Relaxed point defects in BaTe2Sr2Be2O3 (R32)

Each is one defect in a periodic cell, named by the atoms that it adds and removes. Nearby atoms may have rearranged, and its site needn't be the most stable one. Unless it was free, the lattice is the bulk crystal's, which may come from another functional.

Be in place of one Te atom (Ba6Be13O18Sr12Te11, charge -2, atomic moments summing to 0.6 μB), loosely relaxed in r2SCAN:
60
Lattice="4.8897 -8.4692 0 2.4448 1.4115 11.4706 -9.7794 -8.4692 0" pbc="T T T"
Ba -2.44 -12.719 0
Ba -4.858 -8.436 0.002
Te -4.887 -11.277 2.068
Te -0.03 -11.314 2.11
Te -7.345 -7.076 2.076
Te -2.416 -7.038 2.082
Te 2.446 -7.008 2.113
Te 0.032 -2.848 2.12
Sr -4.877 -14.095 3.979
Sr -7.333 -9.894 4.006
Sr -2.445 -9.859 3.981
Sr 2.435 -9.876 3.961
Sr -0.008 -5.657 3.982
Sr -4.88 -5.647 3.975
O -3.065 -14.108 5.732
O -5.79 -12.553 5.733
O -0.904 -12.533 5.75
O -3.354 -11.446 5.717
O 1.544 -11.44 5.732
Be -4.896 -11.295 5.716
Be 0.009 -11.283 5.693
O -0.631 -9.874 5.72
O -8.247 -8.294 5.689
O -3.362 -8.295 5.738
O 1.532 -8.3 5.715
O -5.799 -7.218 5.733
O 3.976 -7.223 5.658
Be -7.335 -7.051 5.675
Be 2.442 -7.052 5.67
Be -2.448 -7.048 5.698
O -3.077 -5.636 5.741
O -0.905 -4.075 5.748
Be 0.005 -2.824 5.686
O -0.622 -1.413 5.661
Be -2.445 -12.695 5.779
O -5.526 -9.883 5.763
Be -4.898 -8.474 5.791
Be 0 -8.465 5.782
Be 4.887 -8.468 5.759
O -0.912 -7.215 5.76
O 1.816 -5.64 5.75
Be -2.444 -4.223 5.789
Be 2.454 -4.23 5.804
O 1.539 -2.983 5.77
Sr -2.447 -9.876 7.456
Sr 2.541 -9.824 7.513
Sr 4.882 -5.769 7.521
Sr -4.91 -5.644 7.486
Sr 0.015 -5.637 7.503
Sr 2.348 -1.335 7.55
Te -2.451 -12.673 9.373
Te -4.855 -8.464 9.386
Te -0.018 -8.489 9.374
Te -2.476 -4.247 9.355
Te 2.473 -4.221 9.359
Be 4.887 -8.475 9.496
Ba 2.596 -7.138 11.326
Ba 0.01 -2.671 11.34
Ba 7.182 -7.141 11.351
Ba 4.871 -2.815 11.456

Be in place of one Te atom (Ba6Be13O18Sr12Te11, charge -4), relaxed in r2SCAN:
60
Lattice="4.8897 -8.4692 0 2.4448 1.4115 11.4706 -9.7794 -8.4692 0" pbc="T T T"
Te -4.888 -11.286 2.079
Te -0.037 -11.304 2.137
Te -7.364 -7.079 2.053
Te -2.425 -7.04 2.06
Te 2.443 -7.005 2.132
Te 0.022 -2.862 2.126
Sr -2.453 -9.858 3.949
Sr -4.884 -14.107 3.989
Sr -7.345 -9.905 4.006
Sr 2.442 -9.861 3.982
Sr -4.892 -5.648 3.969
Sr -0.005 -5.646 3.987
O 3.968 -7.222 5.646
O -3.07 -14.107 5.729
O -0.912 -12.534 5.749
O -3.357 -11.439 5.709
O 1.536 -11.438 5.733
Be -4.902 -11.298 5.715
Be 0.001 -11.282 5.694
O -0.647 -9.874 5.717
O -8.255 -8.295 5.65
O -3.37 -8.298 5.727
O 1.52 -8.297 5.722
O -5.808 -7.221 5.717
Be -7.347 -7.053 5.679
Be 2.435 -7.051 5.686
Be -2.46 -7.046 5.703
O -3.09 -5.635 5.729
O 3.983 -4.085 5.722
Be -0.003 -2.826 5.701
O -0.629 -1.416 5.654
Be -2.454 -12.693 5.786
O -5.53 -9.884 5.75
Be -4.907 -8.476 5.79
Be -0.009 -8.466 5.791
Be 4.879 -8.468 5.769
O -0.926 -7.217 5.758
O 1.808 -5.638 5.76
Be -2.456 -4.22 5.794
Be 2.449 -4.227 5.807
O -0.915 -4.081 5.751
O 1.532 -2.984 5.767
Sr -2.448 -9.875 7.497
Sr -4.932 -5.668 7.496
Sr 0.023 -5.624 7.521
Sr 2.574 -9.806 7.56
Sr 4.861 -5.805 7.572
Sr 2.31 -1.327 7.591
Te -2.432 -12.627 9.336
Te -4.836 -8.474 9.344
Te -0.059 -8.475 9.346
Te -2.5 -4.28 9.347
Te 2.471 -4.209 9.348
Be 4.888 -8.47 9.441
Ba 2.578 -7.128 11.294
Ba 7.164 -7.144 11.303
Ba 0.007 -2.662 11.297
Ba 0.02 -11.287 11.44
Ba -2.426 -7.04 11.443
Ba 4.863 -2.838 11.414

Be in place of one Te atom (Ba6Be13O18Sr12Te11, charge +1, atomic moments summing to 0.3 μB), relaxed in r2SCAN:
60
Lattice="4.8897 -8.4692 0 2.4448 1.4115 11.4706 -9.7794 -8.4692 0" pbc="T T T"
Ba -7.325 -12.703 0.001
Ba -9.723 -8.462 0.108
Ba -0.065 -8.433 0.086
Ba -2.427 -4.276 0.108
Te -4.879 -11.274 2.057
Te -0.001 -11.282 2.065
Te -2.461 -7.07 2.109
Te 2.444 -7.06 2.058
Te -7.306 -7.045 2.09
Te 0.015 -2.831 2.096
Sr -4.89 -14.104 3.94
Sr -7.327 -9.871 3.965
Sr -2.447 -9.885 3.999
Sr 2.453 -9.881 3.958
Sr 0.003 -5.652 3.995
Sr -4.892 -5.635 4.005
O -3.079 -14.112 5.706
O -5.804 -12.524 5.701
O -0.913 -12.536 5.739
O -3.355 -11.456 5.739
O 1.533 -11.458 5.698
Be -4.883 -11.284 5.66
Be -0.004 -11.291 5.68
O -5.507 -9.872 5.704
O -0.623 -9.878 5.748
O -3.348 -8.305 5.748
O 1.534 -8.3 5.689
O -5.798 -7.215 5.742
O -0.908 -7.216 5.734
O 3.984 -7.215 5.707
Be -7.333 -7.052 5.699
Be -2.442 -7.055 5.697
Be 2.447 -7.054 5.659
O -3.07 -5.644 5.738
O 1.826 -5.642 5.722
Be 2.439 -4.229 5.739
O -0.909 -4.066 5.721
O 1.536 -2.98 5.706
Be -0.002 -2.818 5.678
Be -2.446 -12.705 5.77
Be -4.882 -8.457 5.77
Be -0.002 -8.463 5.759
Be 4.89 -8.464 5.778
Be -2.442 -4.235 5.758
O -0.627 -1.406 5.755
O 1.538 0.166 5.785
Sr 2.395 -9.882 7.403
Sr 4.859 -5.602 7.399
Sr 2.507 -1.449 7.401
Sr -2.443 -9.886 7.482
Sr -4.877 -5.635 7.477
Sr -0.002 -5.633 7.466
Te -2.485 -12.785 9.376
Te -4.944 -8.464 9.381
Te 0.051 -8.46 9.384
Te -2.393 -4.164 9.387
Te 2.429 -4.229 9.394
Be 4.866 -8.451 9.49
Ba -2.45 -7.059 11.442
Ba -0.008 -11.294 11.46

Be in place of one Te atom (Ba6Be13O18Sr12Te11, charge -1, atomic moments summing to 0.3 μB), relaxed in r2SCAN:
60
Lattice="4.8897 -8.4692 0 2.4448 1.4115 11.4706 -9.7794 -8.4692 0" pbc="T T T"
Ba -2.438 -12.71 -0.001
Ba -4.874 -8.453 0.007
Te -4.893 -11.288 2.075
Te -0.007 -11.298 2.09
Te -7.355 -7.07 2.064
Te -2.421 -7.042 2.051
Te 2.443 -7.04 2.093
Te 0.008 -2.826 2.09
Sr -4.885 -14.104 3.998
Sr -7.331 -9.885 4.004
Sr -2.442 -9.862 3.977
Sr 2.436 -9.874 3.991
Sr -4.881 -5.651 3.966
Sr -0.007 -5.648 3.986
O -3.065 -14.108 5.736
O -5.791 -12.548 5.74
O -0.905 -12.535 5.737
O -3.352 -11.445 5.721
O 1.541 -11.442 5.748
Be -4.893 -11.293 5.71
Be 0.005 -11.284 5.695
O -0.63 -9.874 5.722
O -8.246 -8.295 5.712
O -3.36 -8.296 5.729
O 1.534 -8.3 5.738
O -5.798 -7.217 5.729
O -0.912 -7.217 5.742
O 3.976 -7.221 5.705
Be -7.334 -7.05 5.685
Be 2.441 -7.051 5.687
Be -2.447 -7.049 5.692
O -3.075 -5.637 5.732
O 1.816 -5.64 5.74
O -0.908 -4.069 5.742
Be 0.005 -2.822 5.693
O -0.621 -1.409 5.701
Be -2.444 -12.694 5.775
O -5.522 -9.881 5.756
Be -4.896 -8.47 5.784
Be 0 -8.465 5.783
Be 4.889 -8.465 5.763
Be -2.445 -4.224 5.786
Be 2.452 -4.229 5.796
O 1.539 -2.982 5.754
Sr -2.448 -9.875 7.463
Sr 2.513 -9.843 7.515
Sr 4.892 -5.722 7.511
Sr -4.896 -5.645 7.481
Sr 0.007 -5.643 7.479
Sr 2.385 -1.367 7.523
Te -2.438 -12.682 9.372
Te -4.872 -8.465 9.377
Te -0.012 -8.477 9.371
Be 4.889 -8.465 9.418
Te -2.462 -4.247 9.371
Te 2.458 -4.231 9.363
Ba 2.542 -7.109 11.372
Ba 7.23 -7.115 11.375
Ba 0.006 -2.724 11.374
Ba 4.88 -2.824 11.46

Be in place of one Te atom (Ba6Be13O18Sr12Te11, charge -3, atomic moments summing to 0.3 μB), relaxed in r2SCAN:
60
Lattice="4.8897 -8.4692 0 2.4448 1.4115 11.4706 -9.7794 -8.4692 0" pbc="T T T"
Te -4.889 -11.276 2.08
Te -0.043 -11.313 2.13
Te -7.361 -7.079 2.067
Te -2.425 -7.042 2.069
Te 2.444 -7.005 2.101
Te 0.017 -2.848 2.123
Sr -4.894 -14.106 3.982
Sr -7.345 -9.899 4
Sr -2.446 -9.851 3.954
Sr 2.436 -9.865 3.974
Sr -4.886 -5.649 3.957
Sr -0.009 -5.65 3.985
O -3.071 -14.107 5.722
O -3.358 -11.441 5.711
O 1.534 -11.441 5.731
Be -4.901 -11.296 5.716
Be -0.001 -11.285 5.692
O -0.643 -9.876 5.717
O -8.257 -8.297 5.671
O -3.37 -8.298 5.732
O 1.521 -8.297 5.716
O -5.809 -7.222 5.718
O 3.969 -7.222 5.659
Be -7.346 -7.053 5.673
Be 2.435 -7.051 5.679
Be -2.46 -7.047 5.7
O -3.091 -5.636 5.732
O 1.811 -5.638 5.746
O -0.915 -4.076 5.748
O 3.984 -4.083 5.733
Be -0.002 -2.826 5.696
O -0.631 -1.414 5.672
Be -2.453 -12.693 5.779
O -0.912 -12.538 5.753
O -5.531 -9.884 5.757
Be -4.906 -8.475 5.786
Be -0.01 -8.467 5.782
Be 4.878 -8.469 5.752
O -0.925 -7.218 5.752
Be -2.455 -4.223 5.793
Be 2.447 -4.226 5.81
O 1.533 -2.979 5.773
Sr -2.445 -9.871 7.487
Sr 2.533 -9.815 7.531
Sr 4.88 -5.792 7.536
Sr -4.926 -5.67 7.502
Sr 0.015 -5.643 7.498
Sr 2.343 -1.32 7.574
Te -2.5 -4.273 9.337
Te 2.474 -4.219 9.337
Te -2.446 -12.642 9.362
Te -4.836 -8.469 9.362
Te -0.056 -8.484 9.354
Be 4.88 -8.481 9.476
Ba 2.568 -7.139 11.314
Ba 7.194 -7.137 11.334
Ba -0.001 -2.67 11.306
Ba 0.022 -11.288 11.443
Ba 4.859 -2.808 11.441
Ba -2.419 -7.023 11.451
